Relaxed point defects in Ni3Sn2 (Pnma)

Each is one defect in a periodic cell, named by the atoms that it adds and removes. Nearby atoms may have rearranged, and its site needn't be the most stable one. Unless it was free, the lattice is the bulk crystal's, which may come from another functional.

One interstitial C atom (CNi48Sn32), relaxed in r2SCAN with the lattice free:
81
Lattice="7.0778 0 8.1315 -7.1038 10.3515 0.0228 -14.2597 20.7029 16.354" pbc="T T T"
Ni -5.349 7.802 0.885
Ni -0.654 1.305 1.014
Sn -4.239 9.082 2.942
Ni -1.929 5.207 3.047
Ni -4.426 6.469 2.97
Sn -6.674 11.662 3.278
Sn -0.456 3.868 4.838
Ni 1.863 2.605 5.063
Ni -2.914 9.046 5.124
Ni -5.237 10.338 5.09
Sn -2.896 6.469 5.203
Ni -5.211 7.809 5.163
Sn 0.582 6.469 6.896
Sn -6.432 11.653 7.014
Ni -1.698 10.325 7.126
Ni -8.802 12.965 7.149
Ni -6.476 14.234 7.105
Ni -1.705 7.772 7.174
Ni -8.808 15.518 7.196
Sn 3.117 3.825 7.288
Sn -3.997 9.054 7.382
Sn -3.146 11.642 8.935
Ni 1.728 5.136 9.017
Sn -10.208 16.821 9.003
Ni -5.453 10.369 9.164
Ni -7.783 11.633 9.191
Ni -5.46 12.906 9.164
Ni -0.539 6.469 9.346
Sn -0.731 9.081 9.28
Sn -7.835 14.209 9.303
C 1.136 6.469 10.079
Sn -4.265 14.208 11.097
Sn -11.389 19.416 11.104
Ni -1.911 10.389 11.202
Ni -4.236 11.638 11.179
Ni -1.912 12.924 11.205
Ni -9.069 15.518 11.229
Ni -11.368 16.821 11.212
Ni -9.069 18.124 11.229
Sn -13.803 21.979 11.455
Sn -7.015 16.821 12.043
Sn -0.484 9.183 13.041
Sn -7.588 14.106 13.064
Ni -5.263 12.952 13.244
Ni -12.393 18.148 13.243
Ni -2.94 14.243 13.278
Ni -5.237 15.481 13.317
Ni -10.048 19.414 13.267
Ni -12.371 20.685 13.262
Sn -2.914 11.657 13.365
Sn -10.074 16.821 13.421
Sn -6.432 16.821 15.23
Sn -13.562 21.988 15.191
Ni -8.811 18.142 15.299
Ni -6.496 19.418 15.305
Ni -8.818 20.695 15.305
Ni -15.922 23.298 15.327
Ni -13.599 24.575 15.328
Ni -15.915 25.85 15.321
Sn -4.023 14.235 15.536
Sn -11.116 19.465 15.488
Sn -10.276 21.999 17.112
Sn -17.319 27.172 17.119
Ni -5.471 15.547 17.336
Ni -5.471 18.094 17.336
Ni -12.59 20.735 17.341
Ni -12.582 23.273 17.341
Ni -7.788 16.821 17.373
Sn -7.849 19.405 17.471
Sn -14.952 24.588 17.494
Sn -11.415 24.577 19.258
Ni -9.042 20.717 19.382
Ni -11.366 22.003 19.356
Ni -9.041 23.252 19.38
Ni -16.189 28.434 19.401
Sn -13.86 27.172 19.64
Sn -7.612 19.421 21.17
Ni -10.074 24.579 21.421
Ni -12.419 25.845 21.397
Sn -10.044 21.985 21.542
Ni -13.632 29.759 23.436
